Relaxed structures from a DFT study of these cases:
- an O vacancy with added H near the interface of amorphous SiO2 on amorphous InGaZnO4
- an O vacancy near the interface of amorphous SiO2 on amorphous InGaZnO4

They can include metastable forms and reference structures, such as a clean host or a free molecule. Learned potentials proposed many of the starting structures, and made any amorphous part.

A periodic cell (Ga20HIn20O149Si35Zn20, charge +3), relaxed in HSE06:
245
Lattice="11 0 0 0 11 0 0 0 26.3236" pbc="T T T"
Si 9.292 10.113 0.103
O 4.699 10.302 0.127
O 7.6 9.997 0.199
O 6.733 1.931 0.44
O 9.758 0.56 0.493
O 1.563 7.499 0.496
Zn 8.841 2.161 0.598
O 4.668 3.767 0.631
Zn 0.448 5.831 0.554
Ga 6.254 0.194 0.694
O 2.147 2.502 0.748
O 2.037 10.418 0.794
In 5.405 5.819 0.868
O 9.539 6.035 1.016
O 6.668 7.463 1.103
O 10.001 9.049 1.134
Ga 0.914 8.793 1.824
Zn 3.023 3.907 1.929
In 8.632 7.611 1.857
In 1.849 1.022 2.16
O 9.117 3.241 2.182
O 1.088 4.78 2.18
O 6.016 10.887 2.467
Zn 4.55 9.484 2.558
O 4.329 5.491 2.651
O 2.675 8.526 2.79
Ga 10.735 3.666 2.857
O 10.981 7.558 3.073
O 0.696 10.322 3.118
O 6.036 2.936 3.216
O 3.457 0.007 3.296
O 0.553 2.119 3.432
Zn 7.874 2.541 3.412
O 3.19 2.609 3.401
O 8.181 8.62 3.627
Zn 3.666 7.075 3.665
Ga 5.558 4.608 3.756
Zn 0.837 5.983 3.812
Zn 7.395 10.369 3.765
In 4.988 1.302 3.928
O 7.023 5.718 3.889
O 5.115 8.344 4.137
Ga 2.218 9.883 4.097
O 8.564 0.891 4.194
O 10.375 4.612 4.48
In 10.628 0.655 4.622
Zn 6.83 7.518 4.724
In 9.981 8.236 4.75
O 2.423 6.226 4.921
Ga 2.458 2.261 5.051
O 6.177 0.033 5.208
In 8.438 5.05 5.288
O 1.712 0.606 5.391
O 4.782 4.694 5.44
O 7.336 3.286 5.631
O 2.611 9.086 5.669
O 4.168 1.97 5.838
O 8.632 7.04 5.843
Zn 5.044 9.472 5.797
O 10.491 9.91 5.75
O 0.228 7.106 6.136
O 1.827 3.612 6.202
Ga 3.118 4.979 6.195
In 7.895 1.278 6.258
O 10.082 1.897 6.29
Zn 10.831 3.694 6.259
Ga 1.959 7.566 6.444
Ga 5.66 3.591 6.67
O 6.194 8.055 6.74
In 1.939 10.542 7.198
O 9.425 4.868 7.273
O 3.177 6.443 7.37
O 4.232 10.239 7.441
Ga 4.431 1.07 7.496
O 6.086 1.888 7.477
Ga 10.006 6.71 7.47
O 8.051 10.581 7.518
Zn 9.939 9.927 7.595
O 6.479 5 7.699
Zn 5.271 6.638 7.732
Ga 7.477 8.824 7.801
O 3.953 3.94 7.874
O 2.721 1.293 8.243
O 1.712 8.652 8.18
Zn 10.351 1.714 8.294
O 9.18 8.183 8.28
O 8.462 2.3 8.398
Ga 2.382 3.078 8.447
O 0.285 0.004 8.454
Ga 7.967 4.123 8.452
O 0.557 3.298 8.716
O 0.394 6.218 8.799
Ga 6.789 1.471 9.186
O 4.486 7.64 9.32
In 2.348 6.981 9.352
O 6.781 9.032 9.525
In 4.731 9.691 9.482
O 5.031 0.768 9.581
Ga 10.807 4.714 9.633
O 6.59 3.29 9.827
Zn 4.839 4.155 9.788
O 8.958 4.8 9.904
Zn 0.98 9.62 9.893
O 3.095 3.136 10.269
O 7.637 0.699 10.641
O 3.585 5.684 10.651
In 8.324 9.719 10.678
O 2.968 10.113 10.69
In 3.186 1.149 10.809
O 10.327 10.147 10.844
O 6.37 5.834 10.997
Ga 4.975 6.923 10.987
O 1.508 8.016 11.061
O 9.91 2.287 11.318
Ga 8.12 5.712 11.318
In 7.909 2.659 11.356
O 0.472 4.963 11.374
Zn 2.441 4.418 11.594
Ga 10.685 0.699 11.779
O 9.136 7.126 11.775
O 1.381 1.339 11.948
O 4.769 8.383 12.079
In 0.182 6.964 12.239
O 6.167 2.641 12.55
Zn 10.48 3.722 12.54
O 8.445 4.36 12.603
O 7.6 9.457 12.615
In 2.742 8.89 12.693
O 3.812 1.424 12.875
Si 5.311 1.563 13.414
O 2.092 6.798 13.373
Ga 5.811 9.197 13.429
O 9.986 10.993 13.406
O 6.032 0.133 13.529
O 2.285 4.093 13.485
Zn 8.579 8.005 13.479
Zn 8.011 0.165 13.595
O 10.474 8.336 13.725
O 1.417 10.099 13.799
In 1.955 1.885 13.892
O 10.924 2.608 14.085
In 7.07 3.75 14.177
O 0.121 5.443 14.181
Si 10.88 9.832 14.188
O 8.297 2.002 14.278
Si 1.893 5.468 14.272
O 4.132 9.342 14.388
O 6.804 7.99 14.503
O 5.392 2.413 14.831
O 6.253 5.401 14.859
Si 9.667 2.435 15.064
O 8.683 6.453 15.124
Si 9.942 5.442 15.351
Si 7.027 6.671 15.422
O 9.218 3.981 15.476
H 5.523 2.012 15.709
O 2.7 5.522 15.662
O 10.307 9.975 15.713
O 2.236 1.826 15.85
Si 4.141 9.685 15.991
O 5.409 10.674 16.207
O 9.944 1.496 16.321
O 10.817 5.815 16.585
O 2.808 10.375 16.562
O 7.914 10.915 16.563
Si 9.536 10.968 16.734
O 4.461 8.363 16.818
O 6.676 6.935 16.965
Si 2.459 0.877 17.113
O 4.17 3.73 17.078
Si 3.279 5.08 17.138
Si 6.478 0.241 17.267
O 6.135 1.857 17.309
Si 5.303 7.362 17.751
O 4.276 6.121 17.873
O 3.703 1.373 18.047
Si 4.789 2.554 18.005
O 1.907 4.909 17.985
Si 0.4 5.504 18.037
O 1.198 0.863 18.103
O 9.943 10.63 18.241
O 10.411 4.439 18.701
O 0.357 6.981 18.654
O 6.377 10.602 18.729
Si 10.955 0.595 19.081
O 5.8 8.061 19.128
O 10.072 1.915 19.372
O 5.27 3.112 19.426
O 2.512 8.003 19.788
Si 5.829 9.546 19.833
Si 10.264 3.406 19.93
Si 1.068 7.325 20.041
O 4.295 9.853 20.237
O 0.45 10.941 20.447
O 3.069 3.962 20.503
Si 4.651 3.843 20.725
O 0.613 3.392 20.799
O 8.999 3.904 20.805
O 1.25 5.927 20.801
O 5.218 5.351 20.879
O 0.158 8.355 20.861
Si 3.329 8.783 20.953
Si 1.724 4.455 21.223
O 6.66 9.692 21.199
Si 0.682 9.75 21.498
O 4.123 7.662 21.811
O 2.255 9.586 21.856
O 4.952 2.988 22.047
Si 5.045 6.376 22.12
Si 8.776 3.901 22.399
O 6.526 6.895 22.441
O 7.486 3.02 22.745
Si 6.718 10.322 22.716
O 6.023 0.78 22.799
O 1.933 4.552 22.806
O 8.946 8.055 22.837
O 10.838 9.993 22.826
Si 6.046 2.362 23.047
O 8.588 5.4 23.048
O 8.296 10.594 22.994
O 10.142 3.374 23.064
Si 7.916 6.881 23.223
O 4.385 5.524 23.357
Si 9.419 9.52 23.395
O 6.088 9.351 23.823
Si 2.944 5.025 23.95
O 5.64 2.731 24.575
Si 10.585 3.451 24.617
O 2.376 6.344 24.712
O 7.644 6.951 24.83
O 0.75 2.364 24.853
O 3.005 3.706 24.899
O 9.611 9.475 24.985
O 2.977 0.918 25.149
O 2.828 9.09 25.061
O 10.909 4.951 25.177
O 9.157 3.205 25.379
Si 2.251 2.366 25.454
In 8.709 5.28 25.648
In 6.231 8.446 25.606
Si 2.761 7.58 25.685
Si 3.118 10.467 25.897
Si 5.921 3.206 26.09
O 6.829 4.569 26.188
O 4.318 7.299 26.162

A periodic cell (Ga20HIn20O149Si35Zn20, charge +1), relaxed in HSE06:
245
Lattice="11 0 0 0 11 0 0 0 26.3236" pbc="T T T"
Si 9.328 10.101 0.074
O 4.737 10.321 0.09
O 7.634 9.976 0.166
O 9.759 0.567 0.427
O 6.72 1.909 0.438
O 1.583 7.49 0.54
Zn 8.848 2.167 0.615
O 4.645 3.77 0.595
Zn 0.453 5.816 0.586
Ga 6.286 0.163 0.717
O 2.159 2.493 0.748
O 2.1 10.425 0.836
In 5.413 5.815 0.923
O 9.55 6.055 1.02
O 6.68 7.466 1.128
O 10.026 9.061 1.137
In 8.657 7.63 1.879
Ga 0.964 8.774 1.892
Zn 3.029 3.885 1.969
In 1.91 1.015 2.217
O 9.104 3.231 2.204
O 1.089 4.753 2.199
O 6.074 10.815 2.489
O 4.356 5.447 2.692
Zn 4.627 9.43 2.699
Ga 10.734 3.631 2.887
O 2.746 8.501 2.852
O 0.01 7.536 3.095
O 6.04 2.884 3.207
O 0.768 10.291 3.154
O 0.513 2.053 3.39
O 3.524 10.975 3.362
Zn 7.9 2.525 3.494
O 3.187 2.573 3.455
O 8.211 8.592 3.661
Ga 5.593 4.555 3.801
Zn 3.706 7.033 3.75
Zn 7.446 10.344 3.845
O 7.059 5.654 3.942
Zn 0.849 5.95 3.87
In 5.058 1.249 3.998
Ga 2.267 9.864 4.171
O 8.602 0.863 4.253
O 5.176 8.27 4.254
O 10.404 4.569 4.514
In 10.673 0.646 4.692
Zn 6.885 7.452 4.824
In 9.998 8.203 4.788
O 2.449 6.185 4.949
Ga 2.591 2.245 5.167
O 6.203 10.964 5.27
O 1.788 0.608 5.439
In 8.456 4.989 5.385
O 4.812 4.644 5.474
O 7.352 3.199 5.59
O 2.688 9.049 5.733
O 10.636 9.857 5.748
O 4.301 1.952 5.925
O 8.634 7 5.856
Zn 5.088 9.39 5.936
O 0.218 7.054 6.14
O 10.112 1.913 6.328
O 1.915 3.585 6.296
Zn 10.903 3.699 6.329
Ga 3.186 5.017 6.277
In 7.933 1.277 6.357
Ga 1.924 7.562 6.519
Ga 5.701 3.546 6.719
O 6.283 8.04 6.914
O 9.478 4.813 7.304
In 2.072 10.539 7.264
O 8.269 10.546 7.412
O 2.995 6.388 7.47
Ga 10.034 6.66 7.531
O 4.305 10.265 7.538
Zn 10.119 9.848 7.627
Ga 4.578 1.086 7.657
O 6.211 1.917 7.656
O 6.649 4.909 7.674
O 4.046 3.929 7.911
Ga 7.576 8.922 7.868
Zn 5.798 6.65 8.217
O 1.628 8.668 8.202
O 2.824 1.311 8.294
Zn 10.402 1.686 8.316
O 9.236 8.161 8.31
O 0.397 0.042 8.438
Ga 2.417 3.093 8.43
O 8.531 2.231 8.572
Ga 8.019 4.044 8.622
O 0.589 3.289 8.739
O 0.382 6.202 8.828
O 4.372 7.762 9.333
In 2.3 7.007 9.4
Ga 6.918 1.535 9.566
O 6.865 9.272 9.558
In 4.78 9.749 9.614
O 5.127 0.811 9.722
Ga 10.834 4.69 9.697
Zn 4.867 4.09 9.788
O 9.003 4.933 9.933
O 6.667 3.373 10.022
Zn 0.969 9.684 9.982
O 6.469 6.379 10.192
O 3.122 3.127 10.261
O 3.694 5.66 10.637
O 2.92 10.127 10.703
O 10.254 10.341 10.692
In 3.081 1.164 10.84
In 8.41 9.487 10.897
Ga 4.938 6.999 10.958
O 7.769 0.809 11.094
Ga 7.994 5.96 11.123
O 1.446 8.024 11.143
O 0.656 5.012 11.315
O 9.82 2.667 11.501
Zn 2.533 4.403 11.586
O 9.046 7.374 11.632
Ga 10.42 0.923 11.66
O 1.198 1.409 11.85
In 7.798 2.921 11.965
O 4.782 8.433 12.095
In 0.185 6.872 12.353
O 7.406 4.918 12.503
O 5.774 2.665 12.597
Zn 10.961 3.764 12.729
In 2.737 8.879 12.733
O 7.542 9.39 12.792
O 3.602 1.15 12.9
Zn 7.853 0.289 13.277
O 9.912 10.99 13.257
O 2.3 6.825 13.415
Si 5.06 1.528 13.514
O 2.247 4.159 13.477
O 5.897 0.141 13.594
In 5.509 4.665 13.57
O 10.302 5.442 13.629
Zn 8.519 7.863 13.599
Ga 5.775 9.181 13.565
O 10.449 8.357 13.675
O 1.35 10.19 13.802
In 1.723 1.4 13.913
O 8.268 2.068 13.948
Si 3.015 5.489 14.034
Si 10.768 9.877 14.094
O 10.928 2.501 14.211
O 6.617 7.737 14.475
O 4.061 9.244 14.498
O 4.846 2.383 14.872
Si 9.476 2.465 14.959
Si 9.785 5.391 15.162
O 6.356 5.177 15.343
O 8.648 6.567 15.328
H 4.002 2.268 15.358
O 9.147 3.959 15.485
O 3.247 5.592 15.627
Si 6.992 6.591 15.594
O 10.262 10.024 15.629
O 2.435 1.738 15.779
Si 4.07 9.592 16.105
O 9.626 1.494 16.231
O 0.018 5.643 16.159
O 5.332 10.575 16.299
O 7.837 10.686 16.586
O 2.735 10.31 16.654
Si 9.428 10.954 16.659
O 4.344 8.296 16.995
Si 2.511 0.863 17.126
O 4.291 3.657 17.134
Si 3.497 5.049 17.14
O 6.695 7.116 17.091
Si 6.455 0.151 17.296
O 6.252 1.753 17.434
Si 0.494 5.456 17.682
O 2.007 4.88 17.759
Si 5.306 7.359 17.889
O 1.192 1.003 18.027
Si 4.911 2.465 18.021
O 4.41 6.028 18.05
O 3.758 1.326 18.061
O 9.957 10.687 18.152
O 0.46 6.942 18.32
O 10.499 4.479 18.502
O 6.366 10.519 18.776
Si 10.941 0.673 18.98
O 10.071 1.993 19.299
O 5.752 8.024 19.301
O 5.29 3.036 19.481
O 2.515 8.025 19.618
Si 10.305 3.507 19.779
Si 1.054 7.337 19.753
Si 5.802 9.54 19.915
O 4.264 9.859 20.311
O 0.44 10.991 20.343
O 3.095 4.056 20.486
O 0.085 8.386 20.503
O 1.221 6.001 20.631
O 0.632 3.478 20.691
Si 4.666 3.827 20.727
O 9.068 4.017 20.706
O 5.303 5.306 20.911
Si 3.267 8.729 20.874
Si 1.718 4.561 21.133
Si 0.592 9.709 21.3
O 6.636 9.727 21.275
O 4.022 7.578 21.733
O 2.131 9.471 21.75
O 4.902 2.978 22.075
Si 5.011 6.359 22.1
Si 8.784 3.929 22.293
O 6.452 6.952 22.476
O 7.491 3.017 22.577
O 10.747 9.911 22.636
O 1.879 4.694 22.729
O 8.889 8.041 22.837
Si 6.684 10.341 22.789
O 6.015 0.808 22.883
Si 6.063 2.402 23.03
O 10.121 3.4 23.028
O 8.528 5.401 22.975
O 8.261 10.591 23.091
Si 7.862 6.866 23.216
O 4.35 5.523 23.346
Si 9.399 9.496 23.377
Si 2.899 5.04 23.917
O 6.031 9.359 23.869
O 5.742 2.849 24.557
Si 10.547 3.45 24.592
O 2.367 6.335 24.75
O 2.947 3.685 24.819
O 7.618 6.911 24.83
O 0.71 2.363 24.856
O 9.702 9.463 24.956
O 2.953 0.91 25.142
O 2.836 9.082 25.095
O 10.88 4.942 25.18
O 9.119 3.197 25.355
Si 2.221 2.358 25.45
In 6.216 8.435 25.634
In 8.705 5.277 25.676
Si 2.769 7.571 25.718
Si 3.145 10.471 25.913
Si 5.939 3.214 26.114
O 4.326 7.281 26.187
O 6.863 4.559 26.314

A periodic cell (Ga20In20O150Si35Zn20), relaxed in r2SCAN:
245
Lattice="11 0 0 0 11 0 0 0 26.3236" pbc="T T T"
Si 9.261 10.043 0.1
O 7.578 9.982 0.21
O 9.777 0.517 0.287
O 6.788 1.909 0.404
O 1.523 7.531 0.473
Zn 8.896 2.122 0.584
O 4.688 3.717 0.612
Zn 0.456 5.822 0.565
Ga 6.26 0.196 0.703
O 2.168 2.554 0.74
O 2.123 10.492 0.773
In 5.398 5.799 0.854
O 9.549 6.029 0.976
O 6.67 7.437 1.086
O 9.964 9.049 1.196
In 8.619 7.537 1.938
Ga 0.857 8.743 1.885
Zn 2.999 3.942 1.96
O 9.091 3.227 2.145
In 1.879 1.042 2.166
O 1.069 4.79 2.18
O 5.986 10.862 2.458
O 4.282 5.472 2.619
Zn 4.545 9.451 2.614
O 2.627 8.506 2.791
Ga 10.705 3.663 2.851
O 6.014 2.935 3.132
O 10.908 7.508 3.086
O 0.678 10.307 3.098
O 3.461 10.984 3.306
O 0.513 2.102 3.387
O 3.158 2.599 3.397
Zn 7.86 2.562 3.437
Ga 5.567 4.611 3.715
Zn 3.632 7.053 3.664
O 8.149 8.615 3.661
O 7.029 5.742 3.828
Zn 7.366 10.352 3.779
In 4.989 1.307 3.937
Zn 0.781 5.956 3.88
O 5.086 8.303 4.142
Ga 2.194 9.888 4.112
O 8.549 0.871 4.155
O 10.356 4.583 4.487
In 10.609 0.648 4.625
Zn 6.803 7.511 4.78
In 9.949 8.239 4.802
O 2.401 6.204 4.905
Ga 2.455 2.263 5.074
O 6.148 0.001 5.206
In 8.402 5.05 5.312
O 1.705 0.601 5.37
O 4.775 4.682 5.388
O 7.313 3.248 5.537
O 2.626 9.063 5.662
O 4.16 1.97 5.846
Zn 4.984 9.453 5.82
O 10.573 9.896 5.791
O 8.584 7.049 5.878
O 0.208 7.046 6.134
O 1.814 3.612 6.236
Ga 3.128 4.99 6.184
In 7.88 1.256 6.254
O 10.058 1.878 6.3
Zn 10.798 3.684 6.32
Ga 1.929 7.568 6.47
Ga 5.645 3.582 6.645
O 6.16 8.06 6.74
In 1.915 10.534 7.208
O 9.405 4.862 7.286
O 3.173 6.444 7.363
Ga 4.42 1.072 7.537
O 6.097 1.885 7.452
Ga 10.008 6.694 7.522
O 4.189 10.238 7.458
O 8.061 10.551 7.488
O 6.52 5.024 7.59
Zn 9.936 9.91 7.625
Zn 5.267 6.624 7.745
O 3.98 3.949 7.839
Ga 7.46 8.805 7.818
O 2.675 1.331 8.229
O 1.66 8.621 8.165
Zn 10.309 1.697 8.336
O 9.177 8.174 8.319
O 8.449 2.328 8.434
Ga 2.332 3.136 8.365
O 0.264 0.008 8.487
Ga 7.944 4.157 8.466
O 0.493 3.303 8.684
O 0.37 6.197 8.839
Ga 6.75 1.506 9.2
O 4.49 7.625 9.317
In 2.35 6.956 9.377
O 4.991 0.812 9.533
O 6.783 9.047 9.547
In 4.732 9.698 9.533
Ga 10.804 4.689 9.698
O 6.539 3.348 9.801
Zn 4.772 4.174 9.8
Zn 0.96 9.624 9.903
O 8.936 4.777 9.965
O 2.995 3.213 10.204
O 7.634 0.743 10.633
O 2.891 10.138 10.632
In 3.043 1.197 10.695
O 3.627 5.683 10.723
In 8.365 9.761 10.681
O 10.386 10.183 10.945
Ga 5.01 6.949 11.001
O 6.408 5.867 11.109
O 1.508 8.027 11.06
O 9.985 2.318 11.324
In 7.998 2.745 11.272
O 0.466 4.981 11.436
Ga 8.16 5.755 11.399
Zn 2.429 4.42 11.631
O 9.159 7.199 11.803
Ga 10.75 0.742 11.878
O 4.811 8.503 11.994
O 1.412 1.451 12.089
In 0.197 7.014 12.286
O 6.329 2.616 12.537
O 3.906 1.348 12.581
Zn 10.536 3.711 12.618
In 2.754 8.982 12.642
O 7.638 9.535 12.641
O 8.508 4.396 12.669
Si 5.317 1.561 13.258
O 2.122 6.873 13.398
Ga 5.837 9.27 13.397
O 9.991 0.057 13.492
O 2.315 4.165 13.538
Zn 8.593 8.086 13.5
O 6.07 0.176 13.595
Zn 8.029 0.251 13.675
O 10.48 8.391 13.809
O 1.44 10.148 13.817
In 2.128 1.928 14.067
O 10.961 2.665 14.176
In 7.062 3.745 14.193
Si 10.913 9.895 14.245
O 0.157 5.535 14.277
Si 1.919 5.549 14.3
O 4.134 9.389 14.334
O 8.327 2.075 14.418
O 6.782 8.015 14.486
O 5.141 2.518 14.584
O 6.257 5.413 14.866
O 3.945 1.945 15.229
Si 9.718 2.526 15.177
O 8.682 6.523 15.165
Si 9.966 5.546 15.426
Si 7.013 6.703 15.412
O 9.293 4.076 15.603
O 2.683 5.632 15.716
O 10.409 10.064 15.795
Si 4.132 9.69 15.944
O 1.653 1.664 16.065
O 5.463 10.548 16.231
O 9.911 1.597 16.47
O 7.944 10.925 16.48
O 2.824 10.369 16.566
O 10.784 6.021 16.694
O 4.366 8.295 16.706
Si 9.549 0.037 16.759
O 4.191 3.825 17.046
O 6.622 6.951 16.959
Si 6.506 0.28 17.186
Si 2.359 0.808 17.201
O 6.158 1.871 17.229
Si 3.255 5.122 17.163
Si 5.235 7.398 17.71
Si 4.79 2.55 17.847
O 3.647 1.432 17.995
O 1.867 4.854 17.985
O 4.201 6.174 17.962
Si 0.347 5.422 18.069
O 9.853 10.652 18.286
O 1.311 0.549 18.42
O 10.31 4.269 18.517
O 6.472 10.683 18.694
O 0.304 6.724 19.008
O 5.738 8.159 19.059
Si 10.937 0.425 19.22
O 5.279 3.088 19.307
O 10.23 1.834 19.584
O 2.476 8.247 19.679
Si 5.866 9.638 19.766
Si 10.244 3.4 19.881
Si 1.299 7.23 20.146
O 4.346 10.018 20.201
O 0.168 10.606 20.573
O 3.094 3.546 20.653
Si 4.695 3.736 20.651
O 0.56 3.772 20.7
O 5.027 5.327 20.745
O 8.967 3.852 20.776
O 2.058 5.96 20.759
Si 3.366 8.933 20.87
O 6.71 9.695 21.141
Si 1.891 4.433 21.227
O 0.404 8.031 21.216
O 4.168 7.755 21.657
Si 0.714 9.564 21.66
O 2.322 9.693 21.858
O 5.227 2.999 21.97
Si 4.972 6.386 21.971
O 6.505 6.783 22.267
Si 8.829 3.834 22.389
Si 6.773 10.255 22.686
O 6.066 0.707 22.841
O 7.67 2.822 22.82
O 1.875 4.533 22.829
O 8.902 7.95 22.791
O 10.238 3.398 23.027
O 8.534 5.318 23.029
O 10.903 9.784 23.017
O 8.36 10.504 22.985
Si 6.166 2.296 23.057
O 4.316 5.584 23.247
Si 7.829 6.8 23.161
Si 9.409 9.367 23.441
O 6.144 9.22 23.733
Si 2.914 5.083 23.927
O 5.681 2.729 24.544
Si 10.646 3.473 24.598
O 2.35 6.417 24.66
O 0.819 2.393 24.823
O 7.519 6.872 24.757
O 3.046 3.785 24.899
O 2.825 9.133 25.038
O 9.487 9.237 25.035
O 3.05 0.985 25.115
O 10.954 4.981 25.149
O 9.222 3.199 25.362
Si 2.311 2.423 25.453
In 8.711 5.279 25.612
In 6.206 8.451 25.608
Si 2.736 7.625 25.677
Si 3.165 10.519 25.859
Si 5.953 3.182 26.079
O 6.853 4.547 26.177
O 4.286 7.307 26.157
O 4.769 10.313 26.314
